Relaxed structures: P63/mmc C(0001) on F-43m CdS(111)A

12 cells of C(0001) on 4 of CdS(111)A, with [01-10] along [10-1]; the film is strained by −2.6% and −2.6% in the plane and −0.3% along its normal. The learned potential PET-MAD placed the film on the substrate, for up to three pairs of terminations. DFT then relaxed up to 6 Å on each side of the interface, with the rest of the substrate held and the rest of the film rigid, and the same atoms of each slab alone.

The interface (C96Cd28S28), relaxed in r2SCAN+rVV10:
152
Lattice="8.2902 0 0 -4.1451 7.1795 0 0 0 50.4" pbc="T T F"
Cd 2.061 1.176 7.646
S 2.071 5.981 8.462
S 0.082 2.338 8.632
S 4.052 2.338 8.612
S -2.072 6.07 8.641
Cd 6.21 3.574 9.263
Cd 2.069 3.78 9.568
Cd 0.167 7.077 9.574
Cd 3.975 7.074 9.58
S 6.218 3.588 11.875
S 2.072 3.595 12.077
S 0.005 7.177 12.081
S 4.141 7.179 12.085
Cd 2.072 1.197 12.86
Cd 6.218 1.197 12.86
Cd 0 4.786 12.86
Cd 4.145 4.786 12.86
S 2.072 1.197 15.398
S 6.218 1.197 15.398
S 0 4.786 15.398
S 4.145 4.786 15.398
Cd 0 2.393 16.244
Cd 4.145 2.393 16.244
Cd -2.073 5.983 16.244
Cd 2.072 5.983 16.244
S 0 2.393 18.782
S 4.145 2.393 18.782
S -2.073 5.983 18.782
S 2.072 5.983 18.782
Cd 0 0 19.628
Cd 4.145 0 19.628
Cd -2.073 3.59 19.628
Cd 2.072 3.59 19.628
S 0 0 22.167
S 4.145 0 22.167
S -2.073 3.59 22.167
S 2.072 3.59 22.167
Cd 2.072 1.197 23.013
Cd 6.218 1.197 23.013
Cd 0 4.786 23.013
Cd 4.145 4.786 23.013
S 2.086 1.227 25.537
S 6.23 1.224 25.536
S 4.156 4.815 25.535
S 0.008 4.806 25.574
Cd 4.161 2.423 26.341
Cd 0.014 2.383 26.433
Cd -2.083 6.025 26.419
Cd 2.105 6.021 26.415
S 4.172 2.46 28.915
S 2.272 6.151 28.946
S 0.024 2.253 28.969
S -2.242 6.163 28.951
Cd -1.91 3.744 29.109
Cd 1.965 3.732 29.107
Cd 0.019 7.088 29.099
C 0.614 0.817 32.393
C 3.377 0.82 32.389
C 4.759 0.818 32.389
C 7.523 0.817 32.393
C 1.304 2.015 32.399
C 2.685 2.015 32.392
C 5.454 2.015 32.393
C 6.834 2.014 32.398
C -0.765 3.212 32.404
C 0.616 3.213 32.406
C 3.381 3.211 32.393
C 4.762 3.21 32.393
C -1.456 4.409 32.393
C 1.308 4.41 32.394
C 2.69 4.407 32.388
C 5.452 4.409 32.387
C -0.765 5.609 32.395
C 0.615 5.605 32.395
C 3.381 5.605 32.39
C 4.76 5.604 32.39
C -2.84 6.802 32.397
C -1.46 6.802 32.398
C 1.308 6.803 32.394
C 2.688 6.798 32.394
C 0.677 0.917 35.742
C 2.057 0.916 35.741
C 4.822 0.917 35.739
C 6.202 0.913 35.741
C -0.015 2.111 35.742
C 2.749 2.114 35.74
C 4.128 2.11 35.739
C 6.895 2.111 35.741
C 0.678 3.309 35.741
C 2.057 3.308 35.741
C 4.821 3.309 35.739
C 6.203 3.306 35.74
C -1.397 4.507 35.74
C -0.015 4.503 35.741
C 2.75 4.505 35.74
C 4.13 4.505 35.74
C -2.088 5.702 35.74
C 0.676 5.704 35.74
C 2.058 5.7 35.741
C 4.823 5.703 35.74
C -1.397 6.901 35.74
C -0.017 6.899 35.74
C 2.751 6.9 35.741
C 4.131 6.897 35.742
C 0.608 0.797 39.078
C 3.372 0.797 39.078
C 4.753 0.797 39.078
C 7.517 0.797 39.078
C 1.299 1.994 39.078
C 2.681 1.994 39.078
C 5.444 1.994 39.078
C 6.826 1.994 39.078
C -0.773 3.191 39.078
C 0.608 3.191 39.078
C 3.372 3.191 39.078
C 4.753 3.191 39.078
C -1.464 4.387 39.078
C 1.299 4.387 39.078
C 2.681 4.387 39.078
C 5.444 4.387 39.078
C -0.773 5.584 39.078
C 0.608 5.584 39.078
C 3.371 5.584 39.078
C 4.753 5.584 39.078
C -2.846 6.78 39.078
C -1.464 6.78 39.078
C 1.299 6.78 39.078
C 2.681 6.78 39.078
C 0.582 0.793 42.602
C 1.964 0.794 42.601
C 4.728 0.793 42.602
C 6.109 0.794 42.601
C -0.108 1.99 42.601
C 2.655 1.99 42.602
C 4.037 1.99 42.601
C 6.8 1.99 42.602
C 0.583 3.186 42.602
C 1.964 3.187 42.601
C 4.728 3.186 42.602
C 6.109 3.187 42.601
C -1.49 4.383 42.602
C -0.108 4.383 42.601
C 2.655 4.383 42.602
C 4.037 4.383 42.601
C -2.181 5.58 42.601
C 0.582 5.58 42.602
C 1.964 5.58 42.601
C 4.728 5.58 42.602
C -1.49 6.776 42.602
C -0.108 6.776 42.601
C 2.655 6.776 42.602
C 4.037 6.776 42.601

The interface (C96Cd28S28), relaxed in r2SCAN+rVV10:
152
Lattice="8.2902 0 0 -4.1451 7.1795 0 0 0 50.4" pbc="T T F"
S 4.142 2.344 7
S -2.031 6.013 7.003
S 2.023 6.007 7
Cd 4.143 0.003 7.953
Cd 2.458 3.814 7.995
Cd 5.827 3.816 7.989
Cd 4.139 6.735 7.991
S -0.002 0.014 10.482
S 4.142 0 10.518
S -2.066 3.585 10.482
S 2.059 3.585 10.485
Cd 2.086 1.189 11.325
Cd 6.199 1.188 11.323
Cd -0.005 4.804 11.324
Cd 4.142 4.788 11.343
S 2.072 1.197 13.866
S 6.218 1.197 13.866
S 0 4.786 13.866
S 4.145 4.786 13.866
Cd 0 2.393 14.712
Cd 4.145 2.393 14.712
Cd -2.073 5.983 14.712
Cd 2.072 5.983 14.712
S 0 2.393 17.25
S 4.145 2.393 17.25
S -2.073 5.983 17.25
S 2.072 5.983 17.25
Cd 0 0 18.096
Cd 4.145 0 18.096
Cd -2.073 3.59 18.096
Cd 2.072 3.59 18.096
S 0 0 20.635
S 4.145 0 20.635
S -2.073 3.59 20.635
S 2.072 3.59 20.635
Cd 2.072 1.197 21.481
Cd 6.218 1.197 21.481
Cd 0 4.786 21.481
Cd 4.145 4.786 21.481
S 2.072 1.197 24.019
S 6.218 1.197 24.019
S 0 4.786 24.019
S 4.145 4.786 24.019
Cd 0.002 2.397 24.771
Cd -2.067 5.979 24.763
Cd 2.07 5.979 24.77
Cd 4.148 2.391 25.146
S -0.004 2.396 27.278
S -2.061 5.977 27.269
S 2.066 5.984 27.277
Cd -4.139 7.174 27.51
S 4.14 2.395 27.877
Cd -1.878 3.702 28.463
Cd 1.873 3.704 28.464
Cd 0 6.954 28.468
S -0.001 4.785 29.893
C -0.646 1.125 32.895
C 0.735 1.121 32.894
C 3.501 1.122 32.888
C 4.882 1.121 32.889
C -1.335 2.321 32.924
C 1.426 2.321 32.923
C 2.807 2.317 32.885
C 5.574 2.321 32.886
C 3.498 3.517 32.885
C 4.881 3.517 32.888
C -2.713 4.714 32.928
C 2.808 4.713 32.922
C -3.409 5.906 32.899
C 3.501 5.911 32.896
C -2.718 7.105 32.899
C -1.337 7.103 32.93
C 1.427 7.105 32.925
C 2.808 7.104 32.896
C -0.644 3.518 32.995
C 0.736 3.515 32.99
C -1.335 4.712 33.001
C 1.429 4.714 32.992
C -0.645 5.911 33
C 0.735 5.908 32.997
C 0.139 0.021 36.275
C 2.903 0.025 36.285
C 4.284 0.022 36.288
C 7.048 0.024 36.279
C 0.831 1.219 36.279
C 2.212 1.22 36.278
C 4.976 1.22 36.277
C 6.357 1.22 36.279
C -1.242 2.418 36.288
C 0.139 2.414 36.289
C 2.903 2.419 36.276
C 4.284 2.414 36.272
C -1.934 3.612 36.291
C 0.831 3.613 36.297
C 2.211 3.614 36.285
C 4.975 3.613 36.278
C -1.241 4.81 36.3
C 0.14 4.809 36.305
C 2.904 4.811 36.283
C 4.285 4.808 36.277
C -3.313 6.007 36.278
C -1.932 6.005 36.289
C 0.831 6.007 36.298
C 2.211 6.005 36.288
C -0.617 1.075 39.624
C 0.765 1.075 39.624
C 3.528 1.075 39.624
C 4.91 1.075 39.624
C -1.307 2.272 39.624
C 1.456 2.272 39.624
C 2.838 2.272 39.624
C 5.601 2.272 39.624
C -0.617 3.468 39.624
C 0.765 3.468 39.624
C 3.528 3.468 39.624
C 4.91 3.468 39.624
C -2.689 4.665 39.624
C -1.307 4.665 39.624
C 1.456 4.665 39.624
C 2.838 4.665 39.624
C -3.38 5.862 39.624
C -0.617 5.862 39.624
C 0.765 5.862 39.624
C 3.529 5.862 39.624
C -2.689 7.058 39.624
C -1.307 7.058 39.624
C 1.456 7.058 39.624
C 2.838 7.058 39.624
C 0.739 1.071 43.148
C 2.121 1.071 43.147
C 4.885 1.071 43.148
C 6.266 1.071 43.147
C 0.049 2.268 43.147
C 2.812 2.268 43.148
C 4.194 2.268 43.147
C 6.957 2.268 43.148
C 0.739 3.464 43.148
C 2.121 3.465 43.147
C 4.885 3.464 43.148
C 6.266 3.465 43.147
C -1.333 4.661 43.148
C 0.049 4.661 43.147
C 2.812 4.661 43.148
C 4.194 4.661 43.147
C -2.024 5.858 43.147
C 0.739 5.857 43.148
C 2.121 5.858 43.147
C 4.885 5.857 43.148
C -1.333 7.054 43.148
C 0.049 7.054 43.147
C 2.812 7.054 43.148
C 4.194 7.054 43.147
